Relaxed structures from a DFT study of CF3COOH adsorbed on bare α-MoO3(010)

They can include metastable forms and reference structures, such as a clean host or a free molecule. Learned potentials proposed many of the starting structures, and made any amorphous part.

A slab (C2F3HMo18O56), relaxed in r2SCAN+rVV10 with the first 27 atoms held:
80
Lattice="11.0355 0 0 0 11.7096 0 0 0 27" pbc="T T F"
O 2.753 3.767 5
O 6.432 3.767 5
O 10.111 3.767 5
O 2.753 7.671 5
O 6.432 7.671 5
O 10.111 7.671 5
O 2.753 11.574 5
O 6.432 11.574 5
O 10.111 11.574 5
Mo 2.754 3.602 6.657
Mo 6.432 3.602 6.657
Mo 10.111 3.602 6.657
Mo 2.754 7.505 6.657
Mo 6.432 7.505 6.657
Mo 10.111 7.505 6.657
Mo 2.754 11.409 6.657
Mo 6.432 11.409 6.657
Mo 10.111 11.409 6.657
O 2.754 1.868 6.876
O 6.432 1.868 6.876
O 10.111 1.868 6.876
O 2.754 5.771 6.876
O 6.432 5.771 6.876
O 10.111 5.771 6.876
O 2.754 9.674 6.876
O 6.432 9.674 6.876
O 10.111 9.674 6.876
O 0.918 0.002 7.211
O 0.919 3.894 7.204
O 4.588 3.894 7.194
O 8.273 3.9 7.185
O 0.914 7.803 7.189
O 4.593 7.807 7.188
O 8.272 7.804 7.192
O 4.588 11.708 7.2
O 8.272 11.706 7.184
O 6.441 3.9 9.006
O 10.11 3.9 9.01
O 2.752 7.799 9.023
O 6.434 7.8 9.027
O 10.11 7.799 9.028
O 6.435 11.702 9.017
O 10.108 11.698 9.001
O 2.747 0.003 9.063
O 2.752 3.89 9.091
O 8.275 2.024 9.33
O 0.918 5.934 9.33
O 4.587 5.932 9.297
O 8.273 5.934 9.344
O 0.915 9.827 9.313
O 4.589 9.828 9.335
O 8.273 9.833 9.335
O 0.889 2.014 9.388
O 4.614 2.029 9.383
Mo 0.902 0.281 9.559
Mo 4.599 0.293 9.581
Mo 8.269 0.29 9.554
Mo 0.909 4.204 9.578
Mo 4.609 4.204 9.58
Mo 8.274 4.197 9.555
Mo 0.915 8.096 9.558
Mo 4.592 8.093 9.558
Mo 8.271 8.098 9.565
O 0.81 0.043 11.221
O 4.668 0.079 11.229
O 8.286 0.128 11.212
O 8.276 4.021 11.212
O 0.807 4.077 11.236
O 4.736 4.124 11.234
O 0.918 7.949 11.218
O 4.588 7.922 11.216
O 8.272 7.942 11.223
O 2.788 2.127 11.772
H 1.221 0.772 12.841
C 2.484 2.137 12.937
O 1.6 1.359 13.528
F 2.931 4.379 13.496
F 4.463 2.908 13.946
C 3.145 3.128 13.922
F 2.674 3.018 15.161

A slab (C2F3HMo18O56), relaxed in r2SCAN+rVV10 with the first 27 atoms held:
80
Lattice="11.0355 0 0 0 11.7096 0 0 0 27" pbc="T T F"
O 2.753 3.767 5
O 6.432 3.767 5
O 10.111 3.767 5
O 2.753 7.671 5
O 6.432 7.671 5
O 10.111 7.671 5
O 2.753 11.574 5
O 6.432 11.574 5
O 10.111 11.574 5
Mo 2.754 3.602 6.657
Mo 6.432 3.602 6.657
Mo 10.111 3.602 6.657
Mo 2.754 7.505 6.657
Mo 6.432 7.505 6.657
Mo 10.111 7.505 6.657
Mo 2.754 11.409 6.657
Mo 6.432 11.409 6.657
Mo 10.111 11.409 6.657
O 2.754 1.868 6.876
O 6.432 1.868 6.876
O 10.111 1.868 6.876
O 2.754 5.771 6.876
O 6.432 5.771 6.876
O 10.111 5.771 6.876
O 2.754 9.674 6.876
O 6.432 9.674 6.876
O 10.111 9.674 6.876
O 0.91 0 7.202
O 8.277 0 7.2
O 0.912 3.897 7.208
O 4.593 3.9 7.189
O 8.276 3.893 7.196
O 0.915 7.806 7.192
O 4.593 7.803 7.192
O 8.271 7.802 7.189
O 4.591 11.708 7.18
O 2.755 3.902 9.011
O 6.43 3.903 9.03
O 2.753 7.799 9.023
O 6.431 7.793 9.028
O 10.113 7.798 9.017
O 2.758 11.703 9.004
O 6.422 11.705 8.991
O 10.111 0.005 9.081
O 10.119 3.888 9.078
O 4.589 2.032 9.333
O 0.91 5.924 9.297
O 4.589 5.93 9.342
O 8.281 5.921 9.314
O 0.914 9.834 9.343
O 4.594 9.831 9.334
O 8.271 9.824 9.32
O 0.94 2.033 9.378
O 8.247 2.032 9.392
Mo 4.592 0.295 9.549
Mo 0.923 0.295 9.579
Mo 8.254 0.29 9.575
Mo 0.925 4.201 9.559
Mo 4.595 4.194 9.562
Mo 8.268 4.193 9.591
Mo 0.914 8.101 9.551
Mo 4.593 8.098 9.562
Mo 8.272 8.093 9.555
O 1.03 0.092 11.229
O 4.596 0.126 11.206
O 8.115 0.05 11.212
O 4.577 4.029 11.22
O 1.016 4.109 11.235
O 0.911 7.909 11.207
O 4.589 7.938 11.221
O 8.28 7.93 11.213
O 8.208 4.105 11.251
O 10.074 2.02 11.763
C 10.33 2.042 12.94
H 0.546 3.416 12.855
O 0.144 2.846 13.544
F 9.869 11.521 13.527
C 9.641 1.068 13.922
F 8.322 1.288 13.903
F 10.073 1.202 15.173

A slab (C2F3HMo18O56), relaxed in r2SCAN+rVV10 with the first 27 atoms held:
80
Lattice="11.0355 0 0 0 11.7096 0 0 0 27" pbc="T T F"
O 2.753 3.767 5
O 6.432 3.767 5
O 10.111 3.767 5
O 2.753 7.671 5
O 6.432 7.671 5
O 10.111 7.671 5
O 2.753 11.574 5
O 6.432 11.574 5
O 10.111 11.574 5
Mo 2.754 3.602 6.657
Mo 6.432 3.602 6.657
Mo 10.111 3.602 6.657
Mo 2.754 7.505 6.657
Mo 6.432 7.505 6.657
Mo 10.111 7.505 6.657
Mo 2.754 11.409 6.657
Mo 6.432 11.409 6.657
Mo 10.111 11.409 6.657
O 2.754 1.868 6.876
O 6.432 1.868 6.876
O 10.111 1.868 6.876
O 2.754 5.771 6.876
O 6.432 5.771 6.876
O 10.111 5.771 6.876
O 2.754 9.674 6.876
O 6.432 9.674 6.876
O 10.111 9.674 6.876
O 0.915 3.902 7.192
O 4.593 3.9 7.192
O 8.271 3.899 7.188
O 0.91 7.805 7.201
O 4.591 7.804 7.181
O 8.276 7.806 7.2
O 0.912 11.704 7.209
O 4.593 11.707 7.189
O 8.276 11.7 7.197
O 2.753 3.896 9.024
O 6.43 3.889 9.027
O 10.114 3.894 9.017
O 2.758 7.798 9.008
O 6.423 7.801 8.993
O 2.756 11.708 9.009
O 6.431 11.708 9.031
O 10.111 7.812 9.075
O 10.119 11.694 9.081
O 0.91 2.018 9.302
O 4.59 2.026 9.342
O 8.281 2.018 9.309
O 0.913 5.931 9.345
O 4.594 5.927 9.336
O 8.272 5.918 9.317
O 4.589 9.837 9.334
O 0.941 9.839 9.374
O 8.247 9.838 9.4
Mo 0.927 0.295 9.56
Mo 4.596 0.29 9.563
Mo 8.268 0.291 9.59
Mo 0.914 4.197 9.552
Mo 4.593 4.194 9.564
Mo 8.272 4.189 9.553
Mo 0.922 8.103 9.58
Mo 4.592 8.1 9.551
Mo 8.256 8.095 9.574
O 4.578 0.126 11.221
O 1.027 0.198 11.235
O 0.91 4.006 11.208
O 4.589 4.032 11.222
O 8.28 4.026 11.212
O 8.133 7.844 11.212
O 1.016 7.902 11.23
O 4.597 7.933 11.208
O 8.209 0.209 11.252
O 10.075 9.838 11.759
C 10.189 9.989 12.949
H 0.54 11.225 12.87
F 7.999 9.483 13.632
O 0.018 10.771 13.562
F 9.492 7.916 13.815
C 9.276 9.231 13.937
F 9.485 9.577 15.205

A slab (C2F3HMo18O56), relaxed in r2SCAN+rVV10 with the first 27 atoms held:
80
Lattice="11.0355 0 0 0 11.7096 0 0 0 27" pbc="T T F"
O 2.753 3.767 5
O 6.432 3.767 5
O 10.111 3.767 5
O 2.753 7.671 5
O 6.432 7.671 5
O 10.111 7.671 5
O 2.753 11.574 5
O 6.432 11.574 5
O 10.111 11.574 5
Mo 2.754 3.602 6.657
Mo 6.432 3.602 6.657
Mo 10.111 3.602 6.657
Mo 2.754 7.505 6.657
Mo 6.432 7.505 6.657
Mo 10.111 7.505 6.657
Mo 2.754 11.409 6.657
Mo 6.432 11.409 6.657
Mo 10.111 11.409 6.657
O 2.754 1.868 6.876
O 6.432 1.868 6.876
O 10.111 1.868 6.876
O 2.754 5.771 6.876
O 6.432 5.771 6.876
O 10.111 5.771 6.876
O 2.754 9.674 6.876
O 6.432 9.674 6.876
O 10.111 9.674 6.876
O 0.915 3.901 7.192
O 4.592 3.9 7.189
O 8.272 3.904 7.187
O 0.914 7.802 7.185
O 4.596 7.808 7.211
O 8.267 7.804 7.202
O 0.916 11.707 7.187
O 4.597 11.701 7.202
O 8.268 11.7 7.192
O 2.753 3.896 9.028
O 6.431 3.896 9.021
O 10.113 3.897 9.027
O 2.751 7.795 9
O 10.114 7.798 9.017
O 2.753 11.707 9.016
O 10.118 11.706 9.009
O 6.426 7.81 9.062
O 6.431 11.696 9.085
O 0.916 2.031 9.345
O 4.597 2.031 9.329
O 8.266 2.03 9.291
O 0.916 5.93 9.335
O 4.595 5.923 9.313
O 8.268 5.924 9.332
O 0.918 9.83 9.332
O 4.568 9.821 9.386
O 8.293 9.835 9.388
Mo 0.917 0.294 9.557
Mo 4.589 0.3 9.582
Mo 8.285 0.303 9.578
Mo 0.914 4.195 9.565
Mo 4.593 4.192 9.557
Mo 8.27 4.189 9.557
Mo 0.913 8.097 9.555
Mo 4.58 8.089 9.557
Mo 8.278 8.098 9.578
O 0.917 0.119 11.214
O 4.502 0.178 11.24
O 8.395 0.231 11.233
O 0.915 4.038 11.224
O 4.598 4.046 11.218
O 8.266 4.019 11.214
O 0.929 7.934 11.213
O 4.486 7.85 11.219
O 8.342 7.878 11.228
O 6.458 9.919 11.767
H 5.016 8.452 12.861
C 6.364 9.733 12.954
O 5.538 8.903 13.557
F 8.546 10.264 13.643
F 7.031 0.098 13.843
C 7.266 10.495 13.951
F 7.061 10.133 15.215

A slab (C2F3HMo18O56), relaxed in r2SCAN+rVV10 with the first 27 atoms held:
80
Lattice="11.0355 0 0 0 11.7096 0 0 0 27" pbc="T T F"
O 2.753 3.767 5
O 6.432 3.767 5
O 10.111 3.767 5
O 2.753 7.671 5
O 6.432 7.671 5
O 10.111 7.671 5
O 2.753 11.574 5
O 6.432 11.574 5
O 10.111 11.574 5
Mo 2.754 3.602 6.657
Mo 6.432 3.602 6.657
Mo 10.111 3.602 6.657
Mo 2.754 7.505 6.657
Mo 6.432 7.505 6.657
Mo 10.111 7.505 6.657
Mo 2.754 11.409 6.657
Mo 6.432 11.409 6.657
Mo 10.111 11.409 6.657
O 2.754 1.868 6.876
O 6.432 1.868 6.876
O 10.111 1.868 6.876
O 2.754 5.771 6.876
O 6.432 5.771 6.876
O 10.111 5.771 6.876
O 2.754 9.674 6.876
O 6.432 9.674 6.876
O 10.111 9.674 6.876
O 4.593 -0.001 7.187
O 8.272 -0.001 7.19
O 0.914 3.9 7.186
O 4.596 3.906 7.203
O 8.268 3.901 7.198
O 0.916 7.803 7.19
O 4.596 7.795 7.203
O 8.268 7.797 7.196
O 0.914 11.707 7.193
O 2.748 3.898 9.004
O 10.114 3.898 9.017
O 2.754 7.803 9.021
O 10.117 7.802 9.016
O 2.75 11.7 9.023
O 6.434 11.7 9.018
O 10.112 11.701 9.028
O 6.432 3.907 9.056
O 6.428 7.794 9.084
O 0.914 2.025 9.338
O 4.594 2.014 9.305
O 8.27 2.02 9.336
O 0.916 5.932 9.336
O 0.915 9.833 9.343
O 4.595 9.836 9.285
O 8.267 9.831 9.31
O 4.573 5.933 9.435
O 8.285 5.935 9.383
Mo 4.593 0.287 9.546
Mo 0.914 0.291 9.563
Mo 8.271 0.287 9.557
Mo 0.915 4.197 9.555
Mo 4.585 4.187 9.572
Mo 8.277 4.196 9.578
Mo 0.915 8.098 9.561
Mo 4.586 8.113 9.575
Mo 8.283 8.101 9.58
O 0.918 0.129 11.222
O 4.597 0.123 11.207
O 8.264 0.116 11.216
O 4.51 3.909 11.21
O 0.924 4.031 11.214
O 8.341 3.987 11.227
O 0.918 7.929 11.22
O 8.376 8.003 11.238
O 4.514 8.054 11.242
O 6.364 5.961 11.955
F 3.659 5.915 12.986
C 5.977 6.456 12.972
O 6.542 7.515 13.54
C 4.756 5.868 13.733
F 4.997 4.609 14.08
H 6.058 7.762 14.341
F 4.513 6.573 14.867
